Relaxed structures from a DFT study of interstitial H near the interface of amorphous Al2O3 on amorphous In3GaZn2O8

They can include metastable forms and reference structures, such as a clean host or a free molecule. Learned potentials proposed many of the starting structures, and made any amorphous part.

A periodic cell (Al52Ga10HIn30O158Zn20, charge +1), relaxed in r2SCAN:
271
Lattice="11 0 0 0 11 0 0 0 26.1985" pbc="T T T"
O 0.328 10.072 0.219
O 7.536 9.477 0.262
In 8.242 3.516 0.403
In 2.555 3.758 0.646
O 5.545 7.165 0.63
Zn 6.914 0.236 0.814
Zn 3.584 0.35 0.776
O 9.229 5.182 1.016
Ga 5.734 5.277 1.049
In 3.471 7.462 1.108
In 9.393 9.114 1.094
O 5.975 3.199 1.16
O 1.319 7.737 1.17
O 3.856 5.225 1.426
In 0.091 6.036 1.424
Zn 0.051 2.441 1.627
O 9.184 2.247 1.726
O 3.273 9.684 1.743
O 3.295 2.047 1.921
Zn 1.338 9.72 1.96
O 1.041 3.996 2.282
O 5.849 0.12 2.448
O 9.45 7.497 2.428
O 0.867 0.807 2.568
O 8.862 10.524 2.595
Zn 8.464 5.732 2.715
In 5.334 2.132 2.803
O 6.531 5.638 2.763
O 3.953 7.275 3.173
Zn 4.133 5.199 3.42
Ga 10.338 0.116 3.511
Ga 2.343 1.551 3.476
Zn 8.88 2.747 3.545
O 0.58 6.53 3.642
O 0.251 9.455 3.643
In 4.304 9.475 3.562
O 7.171 1.981 3.947
O 9.452 4.524 4.029
Ga 10.204 7.754 4.136
O 4.711 3.535 4.223
O 6.17 8.942 4.214
In 7.281 10.715 4.156
O 3.546 0.379 4.286
In 0.655 4.454 4.329
Zn 2.33 7.14 4.294
O 10.055 1.517 4.625
In 6.43 6.907 4.56
O 2.665 5.307 4.834
O 1.778 2.589 4.896
O 8.554 7.152 5.038
O 2.98 8.726 5.237
Zn 1.214 9.505 5.359
In 6.337 2.888 5.634
O 8.844 10.18 5.607
O 6.863 5.003 5.671
O 10.867 8.127 5.925
Zn 4.32 0.504 6.047
O 6.352 0.504 5.994
In 8.966 5.026 6.066
In 3.17 3.883 6.164
O 0.116 4.833 6.342
O 5.221 6.987 6.295
In 9.175 1.062 6.489
Zn 1.204 1.59 6.524
O 4.536 2.377 6.618
O 8.162 2.972 6.765
In 8.883 8.431 6.864
O 1.268 10.66 6.853
Zn 0.406 6.578 7.057
In 3.914 8.281 7.136
Zn 5.891 5.501 7.299
O 10.664 1.882 7.594
O 4.312 10.329 7.643
O 2.142 2.859 7.743
O 9.383 6.458 7.669
O 1.81 7.763 7.885
In 6.447 10.785 8.006
O 4.195 4.743 8.05
O 7.204 8.786 8.064
Ga 0.954 9.472 8.188
O 8.366 0.588 8.406
In 4.031 2.581 8.685
O 10.208 9.204 8.812
O 5.956 1.728 8.927
In 7.782 2.797 8.863
O 6.854 4.848 8.905
In 0.382 3.097 9.061
Zn 8.647 5.636 9.257
O 4.394 8.054 9.273
O 9.457 3.878 9.704
Zn 2.313 7.494 9.805
O 1.834 9.716 9.815
In 3.955 10.135 9.87
In 4.873 5.28 9.995
In 6.604 8.238 9.995
O 3.278 1.155 10.072
In 9.318 0.11 10.166
O 6.05 10.283 10.242
O 1.815 3.825 10.381
O 8.54 7.228 10.432
Ga 10.183 8.092 10.352
Zn 1.493 0.518 10.507
O 10.875 1.434 10.468
O 4.692 3.326 10.686
O 0.564 6.96 10.656
Zn 5.965 1.588 10.93
O 7.962 1.675 10.894
O 3.224 6.315 11.058
O 6.056 6.516 11.159
Ga 3.053 2.939 11.476
O 9.875 9.553 11.533
In 9.256 2.96 11.844
In 1.405 5.371 11.885
O 3.693 9.581 12.037
Zn 7.906 6.378 12.145
In 4.509 7.485 12.278
O 2.165 1.399 12.367
O 10.884 3.966 12.448
O 7.973 4.528 12.588
O 6.248 8.613 12.641
H 2.957 0.938 12.703
O 5.169 1.258 12.69
Zn 5.497 10.369 12.8
O 2.888 4.126 12.857
O 10.006 1.379 13.313
Ga 9.893 8.983 13.307
O 8.678 7.584 13.498
Ga 0.783 1.42 13.685
In 2.43 9.313 13.663
O 0.575 8.346 13.767
O 0.873 5.663 14.037
O 3.433 7.442 13.998
Ga 5.843 2.066 14.197
O 5.664 3.911 14.212
Al 10.952 4.203 14.178
Al 7.514 4.207 14.264
O 7.663 2.396 14.424
Zn 3.848 4.547 14.367
O 1.42 10.938 14.524
In 7.102 8.511 14.579
O 6.322 10.469 14.658
O 0.939 2.869 14.766
O 9.407 9.938 14.832
O 9.419 4.472 15.022
Al 0.692 7.066 14.997
In 9.089 1.08 15.231
O 7.261 5.693 15.342
O 3.058 9.338 15.705
O 5.207 1.576 15.916
O 4.037 5.753 15.934
O 10.159 7.241 15.892
Al 3.638 7.605 15.875
O 5.604 7.673 15.933
Al 8.942 5.939 15.96
O 1.906 6.876 16.222
Al 6.106 0.065 16.287
O 2.981 3.522 16.308
Al 9.739 8.963 16.323
Al 1.842 10.501 16.268
Al 5.764 5.845 16.401
Al 1.22 2.64 16.55
O 8.043 8.499 16.614
O 10.367 2.053 16.692
Al 2.346 5.183 16.711
O 7.785 0.4 16.792
O 2.047 1.124 16.866
O 0.285 9.713 16.915
Al 4.513 2.868 16.967
O 0.61 4.327 17.026
O 5.725 4.17 17.221
Al 9.758 3.572 17.407
O 5.463 9.845 17.384
O 8.86 5.147 17.535
Al 6.514 8.282 17.491
O 8.022 2.872 17.837
O 3.841 7.742 17.871
O 6.602 6.416 17.962
Al 7.243 4.441 18.129
O 2.578 10.245 18.198
Al 7.884 1.219 18.357
Al 4.074 9.397 18.363
O 4.183 2.024 18.457
O 2.517 5.305 18.461
Al 2.518 1.123 18.713
Al 0.814 9.624 18.664
O 1.402 2.582 18.763
Al 2.685 6.965 18.96
Al 1.077 4.382 19.103
O 6.438 0.608 19.176
O 10.179 3.5 19.195
O 1.302 8.007 19.16
O 6.792 8.564 19.246
O 10.125 9.107 19.26
O 9.307 0.882 19.362
O 0.782 0.22 19.541
Al 10.861 1.854 19.531
O 0.007 5.766 19.454
Al 7.18 6.831 19.694
O 7.471 4.756 19.876
Al 10.634 7.453 19.913
Al 5.043 1.562 19.978
Al 9.401 5.056 19.968
O 8.891 6.83 20.036
O 4.499 9.378 20.149
Al 6.346 10.012 20.304
Al 9.444 10.355 20.268
O 3.315 0.895 20.407
O 3.395 6.8 20.561
O 1.808 4.318 20.901
O 5.897 6.415 20.87
O 5.879 2.857 20.968
O 7.939 10.229 21.082
O 0.42 1.914 21.263
Al 6.099 4.661 21.325
Al 4.791 7.785 21.311
O 5.532 0.389 21.398
Al 0.93 0.201 21.46
O 2.047 9.833 21.548
Al 3.761 10.499 21.496
O 9.8 4.654 21.646
O 0.116 7.448 21.628
Al 2.906 5.51 21.65
O 10.387 10.414 21.734
O 6.133 8.809 21.976
Al 1.339 3.105 22.097
O 4.328 4.593 22.213
Al 6.469 1.703 22.306
Al 1.666 8.167 22.398
Al 0.073 5.773 22.538
O 3.589 8.286 22.595
O 8.134 2.292 22.692
Al 7.522 9.586 22.671
O 7.147 4.863 22.832
O 1.85 6.315 22.811
O 2.732 2.422 23.01
Al 8.775 4.082 22.977
O 0.606 4.056 23.339
O 3.944 10.922 23.308
O 0.98 0.428 23.434
Al 10.42 10.011 23.436
Al 4.108 3.414 23.521
O 8.946 8.91 23.484
O 6.998 0.093 23.583
O 5.553 2.398 23.694
O 9.799 5.9 23.795
Al 2.613 0.869 23.888
O 0.708 8.814 23.871
O 4.963 6.437 24.092
Al 6.513 5.766 24.241
Al 4.101 7.907 24.223
Al 8.493 1.488 24.264
Al 9.21 7.39 24.436
Al 5.375 10.803 24.36
O 9.798 0.325 24.578
O 9.302 3.363 24.604
O 5.344 9.099 24.828
O 7.512 7.119 24.852
Al 0.03 3.865 24.97
O 3.977 3.396 25.305
Al 0.492 0.616 25.374
O 2.776 8.047 25.358
O 2.311 0.63 25.566
Al 5.655 2.592 25.6
O 6.561 4.605 25.58
Al 0.982 8.412 25.634
O 7.426 1.784 25.667
O 5.155 0.767 25.841
O 10.226 7.773 25.822
Al 6.511 8.216 25.837
O 0.419 2.342 25.867
O 0.992 4.961 25.974

A periodic cell (Al52Ga10HIn30O158Zn20, net moment 1 μB), relaxed in r2SCAN:
271
Lattice="11 0 0 0 11 0 0 0 26.1985" pbc="T T T"
O 7.55 9.494 0.218
O 0.344 10.081 0.184
In 8.227 3.544 0.403
In 2.558 3.748 0.633
O 5.532 7.173 0.585
Zn 3.615 0.344 0.764
Zn 6.973 0.263 0.808
O 9.227 5.205 0.985
Ga 5.726 5.287 1.031
O 5.983 3.203 1.131
In 3.458 7.462 1.089
O 1.308 7.742 1.139
In 9.4 9.114 1.069
O 3.852 5.225 1.4
In 0.098 6.028 1.416
Zn 0.043 2.425 1.616
O 9.174 2.251 1.694
O 3.271 9.677 1.717
O 3.29 2.04 1.895
Zn 1.336 9.728 1.947
O 1.033 3.986 2.25
O 5.853 0.125 2.399
O 9.44 7.502 2.394
O 0.855 0.795 2.549
O 8.848 10.537 2.546
O 6.526 5.641 2.729
Zn 8.46 5.739 2.702
In 5.333 2.13 2.776
O 3.924 7.26 3.149
Zn 4.115 5.189 3.409
Ga 10.316 0.099 3.502
Ga 2.337 1.54 3.457
Zn 8.863 2.728 3.526
O 0.556 6.507 3.601
O 0.231 9.442 3.613
In 4.272 9.45 3.558
O 7.155 1.968 3.932
O 9.431 4.509 3.997
Ga 10.184 7.736 4.109
In 7.254 10.701 4.133
O 4.701 3.524 4.191
O 6.148 8.923 4.182
O 3.547 0.369 4.256
In 0.634 4.428 4.307
Zn 2.299 7.116 4.277
O 10.035 1.508 4.604
In 6.407 6.884 4.558
O 2.639 5.283 4.808
O 1.762 2.571 4.873
O 8.533 7.124 4.997
O 2.934 8.711 5.203
Zn 1.169 9.491 5.352
In 6.305 2.876 5.621
O 8.836 10.16 5.555
O 6.838 4.988 5.674
O 10.841 8.091 5.891
Zn 4.302 0.499 6.029
O 6.337 0.492 5.982
In 8.942 4.992 6.049
In 3.13 3.886 6.18
O 5.143 6.918 6.25
O 0.088 4.819 6.307
In 9.132 1.038 6.467
Zn 1.172 1.57 6.503
O 4.505 2.369 6.61
O 8.127 2.951 6.756
In 8.862 8.406 6.83
O 1.208 10.636 6.851
Zn 0.367 6.549 7.059
In 3.848 8.225 7.1
Zn 5.846 5.474 7.309
O 10.618 1.888 7.543
O 4.286 10.287 7.6
O 2.1 2.84 7.721
O 9.341 6.425 7.651
O 1.753 7.734 7.876
O 7.138 8.75 7.964
In 6.41 10.767 8.003
O 4.151 4.711 8.071
Ga 0.884 9.442 8.184
O 8.326 0.563 8.396
In 3.979 2.547 8.689
O 10.135 9.136 8.787
In 7.76 2.769 8.855
O 6.802 4.833 8.93
O 5.917 1.694 8.958
In 0.346 3.026 9.062
Zn 8.628 5.592 9.25
O 4.325 7.973 9.207
O 9.431 3.852 9.72
Zn 2.263 7.473 9.819
In 6.526 8.088 9.842
O 1.752 9.667 9.81
In 3.874 10.108 9.77
O 3.189 1.106 10.009
In 4.795 5.229 10.038
In 9.229 0.064 10.185
O 6.002 10.117 10.242
Ga 10.136 8.029 10.336
O 10.776 1.396 10.445
O 1.764 3.696 10.411
O 8.484 7.169 10.443
Zn 1.402 0.435 10.622
O 4.589 3.275 10.723
O 0.525 6.9 10.658
O 7.934 1.692 10.915
Zn 5.963 1.838 10.987
O 3.18 6.284 11.102
O 5.993 6.493 11.207
Ga 2.953 2.664 11.52
O 9.847 9.494 11.532
In 9.279 2.941 11.863
In 1.413 5.265 11.858
O 3.669 9.458 11.871
Zn 7.845 6.346 12.182
O 2.08 1.172 12.329
In 4.465 7.459 12.331
Zn 5.552 10.326 12.308
O 10.776 4.104 12.546
O 5.304 1.149 12.662
O 7.915 4.481 12.67
O 2.819 3.961 12.838
O 6.175 8.613 12.769
Ga 9.87 8.914 13.294
O 10.046 1.404 13.351
In 2.347 9.495 13.43
O 8.625 7.552 13.55
Ga 0.859 1.41 13.638
O 0.586 8.345 13.721
O 3.348 7.685 14.024
O 1.036 5.608 14.171
Ga 5.925 1.707 14.293
O 5.553 3.619 14.266
Al 7.281 4.073 14.251
Al 0.024 4.198 14.271
Zn 3.748 4.214 14.402
O 7.687 2.339 14.521
In 7.117 8.695 14.59
O 1.361 10.887 14.598
O 0.99 2.822 14.791
O 9.387 9.912 14.818
O 6.331 10.643 14.817
Al 0.755 7.093 14.974
In 9.197 1.095 15.265
O 9.604 4.403 15.312
O 7.25 5.546 15.353
O 3.252 9.513 15.739
H 4.085 10.006 15.661
O 4.038 5.762 15.824
Al 3.683 7.591 15.827
Al 8.936 5.953 15.945
O 10.193 7.246 15.857
O 5.619 7.68 15.904
O 5.268 1.547 16.099
O 1.954 7.014 16.247
O 3.028 3.542 16.297
Al 9.751 8.952 16.309
Al 1.811 10.558 16.302
Al 5.748 5.839 16.376
Al 6.257 0.129 16.513
Al 1.267 2.657 16.581
O 8.054 8.475 16.611
Al 2.372 5.242 16.653
O 10.445 2.061 16.762
O 7.969 0.372 16.893
O 2.122 1.152 16.879
O 0.311 9.705 16.917
Al 4.543 2.891 17.009
O 0.698 4.376 17.014
Al 9.792 3.682 17.24
O 5.705 4.214 17.26
O 5.478 9.828 17.401
Al 6.518 8.255 17.485
O 8.873 5.253 17.586
O 8.048 2.936 17.757
O 6.591 6.436 17.946
O 3.874 7.761 17.854
Al 7.263 4.49 18.104
O 2.597 10.249 18.189
Al 7.962 1.318 18.384
O 2.563 5.342 18.414
Al 4.088 9.396 18.393
O 4.171 2.095 18.514
Al 2.539 1.155 18.738
O 1.443 2.625 18.735
Al 0.836 9.651 18.679
Al 2.704 6.989 18.94
Al 1.099 4.429 19.038
O 6.455 0.663 19.093
O 10.214 3.563 19.1
O 1.331 8.042 19.166
O 6.806 8.573 19.236
O 10.148 9.155 19.261
O 9.332 0.967 19.424
O 0.049 5.822 19.419
O 0.809 0.271 19.505
Al 10.885 1.925 19.477
Al 7.199 6.84 19.686
O 7.481 4.784 19.856
Al 9.433 5.087 19.883
Al 10.647 7.49 19.901
Al 5.067 1.59 19.982
O 8.912 6.861 20.012
O 4.516 9.391 20.15
Al 6.365 10.02 20.287
Al 9.465 10.409 20.265
O 3.327 0.901 20.42
O 3.422 6.826 20.541
O 1.824 4.356 20.866
O 5.917 6.432 20.863
O 5.92 2.868 20.965
O 7.955 10.255 21.054
O 0.444 1.961 21.22
Al 6.126 4.673 21.306
Al 4.815 7.794 21.313
Al 0.952 0.252 21.444
O 5.569 0.403 21.35
O 2.044 9.854 21.513
Al 3.768 10.497 21.494
O 9.825 4.682 21.578
Al 2.926 5.533 21.622
O 0.117 7.485 21.614
O 10.408 10.463 21.722
O 6.157 8.826 21.954
Al 1.354 3.148 22.064
O 4.346 4.608 22.178
Al 6.51 1.705 22.308
Al 1.671 8.2 22.375
Al 0.08 5.8 22.49
O 3.602 8.337 22.573
O 8.169 2.327 22.676
Al 7.534 9.618 22.651
O 7.167 4.89 22.811
O 1.862 6.345 22.774
Al 8.816 4.153 22.947
O 2.744 2.465 22.984
O 0.606 4.088 23.309
O 3.966 10.96 23.28
O 1.013 0.471 23.399
Al 10.431 10.04 23.417
O 6.987 0.115 23.538
Al 4.129 3.441 23.497
O 8.959 8.94 23.455
O 5.57 2.423 23.669
O 9.768 5.918 23.723
O 0.725 8.85 23.845
Al 2.639 0.913 23.868
O 4.97 6.465 24.019
Al 6.515 5.788 24.215
Al 4.104 7.928 24.203
Al 8.573 1.587 24.261
Al 5.389 10.822 24.345
Al 9.205 7.409 24.397
O 9.828 0.363 24.551
O 9.331 3.393 24.584
O 7.51 7.145 24.819
O 5.343 9.118 24.808
Al 0.061 3.869 24.953
O 3.985 3.408 25.278
O 2.774 8.046 25.329
Al 0.526 0.624 25.356
O 2.341 0.638 25.541
O 7.451 1.811 25.63
Al 5.666 2.603 25.574
O 6.555 4.629 25.552
Al 0.983 8.423 25.609
O 5.172 0.788 25.816
O 0.446 2.35 25.846
O 10.229 7.788 25.771
Al 6.512 8.236 25.819
O 1.007 4.975 25.949

A periodic cell (Al52Ga10HIn30O158Zn20, charge -1), relaxed in r2SCAN:
271
Lattice="11 0 0 0 11 0 0 0 26.1985" pbc="T T T"
O 7.548 9.495 0.217
O 0.339 10.08 0.181
In 8.205 3.55 0.42
In 2.553 3.746 0.647
O 5.513 7.174 0.57
Zn 3.61 0.345 0.776
Zn 6.991 0.271 0.821
O 9.224 5.211 0.967
Ga 5.715 5.29 1.033
O 5.972 3.202 1.128
In 3.443 7.466 1.097
O 1.294 7.743 1.135
In 9.396 9.109 1.081
O 3.844 5.229 1.4
In 0.099 6.018 1.434
Zn 0.031 2.412 1.632
O 9.159 2.254 1.695
O 3.268 9.674 1.718
O 3.281 2.04 1.897
Zn 1.331 9.731 1.957
O 1.023 3.981 2.25
O 5.853 0.133 2.387
O 9.447 7.496 2.401
O 8.851 10.543 2.541
O 0.85 0.786 2.554
O 6.529 5.646 2.716
Zn 8.461 5.739 2.7
In 5.329 2.13 2.785
O 3.913 7.262 3.151
Zn 4.127 5.201 3.419
Ga 10.31 0.083 3.53
Ga 2.332 1.534 3.467
Zn 8.861 2.734 3.535
O 0.569 6.505 3.603
O 0.239 9.436 3.626
In 4.267 9.443 3.573
O 7.156 1.97 3.934
O 9.437 4.516 3.99
Ga 10.197 7.73 4.121
O 6.161 8.913 4.145
In 7.25 10.702 4.133
O 4.711 3.534 4.187
O 3.549 0.367 4.255
In 0.643 4.425 4.314
Zn 2.305 7.12 4.313
O 10.053 1.524 4.597
In 6.423 6.887 4.571
O 2.647 5.284 4.812
O 1.77 2.574 4.882
O 8.548 7.13 5.01
O 2.953 8.713 5.229
Zn 1.185 9.49 5.375
O 8.863 10.168 5.532
In 6.304 2.874 5.629
O 6.845 4.992 5.67
O 10.863 8.088 5.9
Zn 4.288 0.491 6.044
O 6.323 0.474 5.966
In 8.954 4.997 6.052
In 3.138 3.901 6.199
O 0.101 4.825 6.306
O 5.175 6.947 6.28
In 9.157 1.047 6.459
Zn 1.186 1.577 6.517
O 4.496 2.366 6.602
O 8.144 2.955 6.738
In 8.883 8.417 6.843
O 1.235 10.643 6.871
Zn 0.386 6.551 7.077
In 3.88 8.244 7.148
Zn 5.875 5.487 7.318
O 10.631 1.895 7.56
O 4.285 10.303 7.636
O 2.111 2.843 7.742
O 9.366 6.43 7.657
O 1.787 7.736 7.897
O 7.175 8.761 8.006
In 6.42 10.763 7.991
O 4.181 4.707 8.073
Ga 0.942 9.458 8.22
O 8.343 0.565 8.37
In 3.986 2.545 8.698
In 7.782 2.766 8.84
O 10.183 9.146 8.803
O 5.928 1.703 8.896
O 6.847 4.808 8.918
In 0.381 2.999 9.099
Zn 8.65 5.595 9.248
O 4.372 8.023 9.289
O 9.466 3.85 9.754
Zn 2.292 7.448 9.826
In 6.573 8.172 9.931
O 1.804 9.652 9.861
In 3.929 10.123 9.854
In 4.864 5.193 10.04
In 9.258 0.037 10.15
O 3.222 1.117 10.07
Ga 10.186 8.018 10.336
O 6.044 10.229 10.271
O 1.836 3.663 10.432
O 8.526 7.179 10.438
O 10.816 1.359 10.467
Zn 1.447 0.406 10.696
O 4.66 3.244 10.736
O 0.546 6.848 10.661
Zn 5.962 1.634 10.901
O 7.94 1.663 10.873
O 3.214 6.244 11.076
O 6.045 6.457 11.202
O 9.89 9.481 11.531
Ga 3.047 2.651 11.556
In 9.251 2.921 11.823
In 1.444 5.22 11.843
O 3.736 9.538 11.996
Zn 7.875 6.373 12.145
In 4.48 7.471 12.26
O 2.114 1.192 12.409
O 10.992 3.67 12.575
Zn 5.585 10.357 12.631
O 5.286 1.232 12.685
O 8.13 4.549 12.716
O 6.247 8.567 12.665
O 2.865 3.963 12.892
O 9.958 1.321 13.339
Ga 9.889 8.921 13.28
Ga 0.741 1.717 13.439
O 8.686 7.545 13.562
In 2.466 9.494 13.597
O 0.63 8.443 13.777
O 0.764 5.702 13.93
O 3.394 7.533 13.983
Ga 5.891 2.015 14.198
O 5.684 3.879 14.215
Al 7.494 4.191 14.314
Al 10.951 4.214 14.257
Zn 3.858 4.464 14.347
O 7.687 2.414 14.531
In 7.081 8.51 14.559
H 0.264 10.539 14.637
O 1.142 10.98 14.648
O 6.411 10.492 14.654
O 0.935 2.88 14.839
Al 0.743 7.098 14.924
O 9.57 9.944 14.853
In 9.144 1.1 15.264
O 9.504 4.428 15.266
O 7.29 5.667 15.391
O 3.062 9.422 15.654
Al 3.637 7.636 15.807
O 5.252 1.569 15.941
O 4.054 5.763 15.876
O 10.229 7.245 15.891
O 5.614 7.681 15.928
Al 8.957 6.001 16.02
O 1.929 6.875 16.172
Al 6.167 0.066 16.281
O 3.02 3.529 16.32
Al 9.784 8.944 16.335
Al 5.758 5.854 16.398
Al 1.869 10.503 16.362
Al 1.254 2.638 16.588
O 8.088 8.447 16.601
Al 2.394 5.198 16.694
O 7.846 0.379 16.815
O 10.412 2.043 16.772
O 2.121 1.136 16.874
Al 4.543 2.862 16.968
O 0.663 4.356 17.035
O 0.313 9.71 16.962
O 5.722 4.189 17.235
Al 9.778 3.642 17.298
O 5.495 9.847 17.369
Al 6.541 8.284 17.476
O 8.875 5.222 17.617
O 8.036 2.908 17.781
O 3.827 7.769 17.832
O 6.589 6.435 17.963
Al 7.252 4.462 18.122
O 2.599 10.246 18.203
Al 7.91 1.261 18.343
Al 4.104 9.405 18.349
O 2.546 5.334 18.447
O 4.206 2.044 18.472
Al 2.547 1.149 18.727
O 1.435 2.607 18.739
Al 0.827 9.641 18.706
Al 2.697 6.991 18.948
O 10.202 3.537 19.133
Al 1.079 4.414 19.055
O 6.46 0.635 19.156
O 1.314 8.024 19.173
O 6.811 8.582 19.23
O 10.135 9.136 19.279
O 9.313 0.922 19.369
O 0.025 5.805 19.429
O 0.799 0.257 19.521
Al 10.869 1.892 19.476
Al 7.183 6.846 19.689
O 7.468 4.766 19.869
Al 9.412 5.074 19.9
Al 10.632 7.474 19.912
Al 5.068 1.573 19.983
O 8.894 6.849 20.023
O 4.511 9.389 20.129
Al 6.355 10.027 20.288
Al 9.446 10.397 20.268
O 3.324 0.909 20.41
O 3.411 6.821 20.547
O 1.806 4.348 20.876
O 5.902 6.426 20.858
O 5.904 2.859 20.968
O 7.942 10.252 21.07
O 0.422 1.953 21.223
Al 6.111 4.666 21.311
Al 4.802 7.793 21.313
O 5.54 0.392 21.373
Al 0.936 0.246 21.457
O 2.034 9.852 21.507
Al 3.76 10.499 21.488
O 9.812 4.675 21.591
Al 2.912 5.527 21.626
O 0.106 7.476 21.622
O 10.392 10.458 21.726
O 6.146 8.816 21.95
Al 1.331 3.139 22.073
O 4.331 4.599 22.174
Al 6.496 1.694 22.317
Al 1.661 8.199 22.38
Al 0.069 5.794 22.504
O 3.589 8.339 22.572
O 8.154 2.325 22.681
Al 7.514 9.614 22.661
O 7.152 4.89 22.812
O 1.852 6.341 22.778
O 2.729 2.462 22.984
Al 8.799 4.154 22.958
O 0.591 4.084 23.32
O 3.944 10.952 23.284
O 1.003 0.469 23.397
Al 10.413 10.036 23.423
O 6.966 0.11 23.54
Al 4.115 3.436 23.499
O 8.943 8.937 23.457
O 5.556 2.421 23.67
O 9.75 5.918 23.727
O 0.713 8.851 23.843
Al 2.627 0.912 23.874
O 4.955 6.465 23.995
Al 6.498 5.79 24.216
Al 4.093 7.928 24.203
Al 8.571 1.599 24.27
Al 5.37 10.822 24.349
Al 9.188 7.408 24.405
O 9.818 0.364 24.55
O 9.318 3.393 24.586
O 7.492 7.147 24.818
O 5.336 9.116 24.803
Al 0.047 3.867 24.969
O 3.971 3.409 25.277
O 2.762 8.046 25.324
Al 0.514 0.621 25.367
O 2.329 0.644 25.546
O 6.539 4.63 25.548
O 7.44 1.811 25.631
Al 5.651 2.599 25.577
Al 0.972 8.424 25.613
O 5.154 0.791 25.812
O 10.217 7.796 25.766
Al 6.502 8.243 25.825
O 0.422 2.344 25.851
O 1.002 4.972 25.951
